Relaxed point defects in CdSc2S4 (Fd-3m)

Each is one defect in a periodic cell, named by the atoms that it adds and removes. Nearby atoms may have rearranged, and its site needn't be the most stable one. Unless it was free, the lattice is the bulk crystal's, which may come from another functional.

One S vacancy (Cd10S39Sc20), relaxed in r2SCAN+rVV10:
69
Lattice="10.7361 0 0 5.3681 -5.3681 10.7361 -10.7361 -5.3681 -16.1042" pbc="T T T"
Sc -5.406 -5.371 -16.093
S -5.219 -5.257 -13.513
Sc -2.578 -5.383 -13.432
S -0.026 -5.418 -13.34
Cd -6.665 -6.721 -12.067
S -2.563 -5.478 -10.853
S -0.093 -7.953 -10.849
Sc 0.007 -5.386 -10.795
S 2.596 -5.258 -10.631
Cd -4.045 -4.036 -9.428
S -2.761 -8.143 -8.152
S 0.119 -5.265 -8.181
S 2.585 -2.792 -8.126
Sc -5.327 -8.052 -7.965
Sc 2.686 -5.397 -8.035
Sc -0.015 -2.697 -8.043
S 2.821 -7.959 -7.928
S -5.472 -5.472 -7.941
Cd -1.3 -6.708 -6.7
S 2.793 -5.483 -5.462
S -0.114 -2.582 -5.476
Sc 2.794 -8.07 -5.361
S 5.344 -7.965 -5.4
Sc 5.367 -5.422 -5.372
Sc -2.699 -2.674 -5.392
S 2.565 -10.631 -5.257
S -2.78 -5.267 -5.251
S 5.472 -2.811 -5.26
S 0.15 -8.156 -5.247
Cd 1.326 -4.039 -4.009
Cd -3.316 -8.707 -3.337
S 2.629 -8.153 -2.771
S 5.492 -5.261 -2.786
S 7.946 -2.754 -2.793
Sc 0.14 -8.091 -2.716
Sc 8.034 -5.245 -2.712
Sc 5.339 -2.669 -2.686
S -0.163 -5.541 -2.606
S 2.772 -2.567 -2.559
Cd 4.041 -6.668 -1.296
Cd 9.423 -1.303 -1.308
S -0.159 -7.971 -0.169
S 8.133 -5.541 -0.17
S 5.262 -2.582 -0.107
Sc -0.009 -5.376 -0.01
Sc 2.683 -2.592 0.022
S 2.78 -0.036 -0.028
S 5.497 -8.163 0.101
Sc 8.037 -8.086 0.117
S 2.557 -5.229 0.098
S 0.103 -2.813 0.097
Cd 6.727 -4.041 1.326
S 10.838 -5.242 2.556
S 2.598 -2.789 2.592
Sc 2.681 -5.357 2.671
Sc 10.761 -2.611 2.678
S 2.781 -7.948 2.769
S 5.267 -5.484 2.788
S 8.18 -2.584 2.781
Cd 9.422 -6.67 4.057
S 2.796 -5.477 5.252
Sc 5.385 -5.36 5.376
Sc 8.062 -2.693 5.373
S 7.953 -5.262 5.518
S 5.492 -2.791 5.517
Cd 12.091 -4.027 6.718
S 5.485 -5.256 7.946
Sc 8.055 -5.344 8.146
S 10.633 -5.473 8.167
